Relaxed structures: In0.625Ga0.375As/GaAs0.25Sb0.75 on InP(001)

Each layer is strained to the substrate's lattice, and an alloy is one quasirandom cell.

A superlattice of the two layers (As30Ga31In17Sb18), relaxed in r2SCAN:
96
Lattice="8.3226 0 0 0 8.3226 0 0 0 36.1748" pbc="T T T"
In 0.044 4.098 0.647
In 0.013 0.061 0.699
Ga 4.125 4.166 0.691
In 4.153 8.303 0.812
As 6.15 4.156 2.08
As 2.181 4.153 2.178
As 2.05 0.006 2.331
As 6.278 0.008 2.287
In 6.227 6.179 3.744
In 2.124 2.126 3.836
In 6.203 2.144 3.759
In 2.101 6.194 3.82
As 8.293 2.198 5.311
As 8.294 6.124 5.322
As 4.198 2.084 5.423
As 4.198 6.239 5.395
In 8.274 0.002 6.753
Ga 4.196 4.167 6.753
Ga 8.276 4.158 6.76
Ga 4.208 8.317 6.764
As 2.078 4.161 8.013
As 2.186 8.321 8.12
As 6.231 4.161 8.186
As 6.132 8.321 8.295
In 2.117 2.121 9.619
Ga 6.198 2.118 9.613
In 2.116 6.2 9.618
Ga 6.199 6.203 9.611
As 8.216 2.087 11
As 8.216 6.234 10.993
As 4.264 2.195 11.125
As 4.264 6.126 11.12
Ga 4.224 4.162 12.596
In 8.269 4.165 12.577
In 4.204 8.32 12.556
In 8.272 8.318 12.552
As 2.18 4.168 13.97
As 6.148 4.169 14.123
As 2.078 8.314 14.051
As 6.237 8.314 14.159
In 2.1 2.103 15.573
In 2.116 6.219 15.6
In 6.221 2.077 15.691
In 6.209 6.246 15.718
As 0.041 2.08 17.187
As 4.116 2.062 17.234
As 0.042 6.248 17.19
As 4.118 6.259 17.286
Ga 0.019 4.167 18.505
Ga 0.097 0.002 18.56
Ga 4.058 0.027 18.647
Ga 4.14 4.135 18.567
As 2.045 0.023 20.084
Sb 6.269 0.012 20.068
Sb 6.266 4.143 20.071
Sb 2.053 4.157 20.107
Ga 2.07 6.353 21.531
Ga 1.988 1.993 21.586
Ga 6.246 6.241 21.598
Ga 6.351 2.074 21.653
As 0.021 2.061 23.087
Sb 4.156 2.062 23.075
Sb 0.013 6.255 23.134
Sb 4.143 6.263 23.127
Ga 8.322 0.117 24.585
Ga 0.015 4.038 24.567
Ga 4.149 4.133 24.644
Ga 4.167 0.032 24.675
Sb 2.061 0.059 26.181
Sb 6.266 0.06 26.186
Sb 2.062 4.098 26.185
Sb 6.262 4.108 26.184
Ga 2.065 6.242 27.637
Ga 6.263 6.259 27.666
Ga 2.078 2.076 27.84
Ga 6.244 2.067 27.852
As 0.013 2.054 29.221
As 4.148 2.06 29.206
Sb 0.018 6.265 29.22
Sb 4.149 6.258 29.202
Ga 4.162 4.044 30.628
Ga 0.002 4.059 30.615
Ga 0.079 0.1 30.73
Ga 4.075 0.115 30.714
As 2.083 0.078 32.181
Sb 6.233 0.061 32.212
Sb 2.073 4.12 32.168
Sb 6.254 4.096 32.181
Ga 2.103 6.349 33.555
Ga 2.02 2.013 33.729
Ga 6.214 6.23 33.665
Ga 6.33 2.087 33.844
Sb 0.031 6.267 35.119
As 0.044 2.056 35.19
Sb 4.126 6.197 35.216
Sb 4.142 2.117 35.276
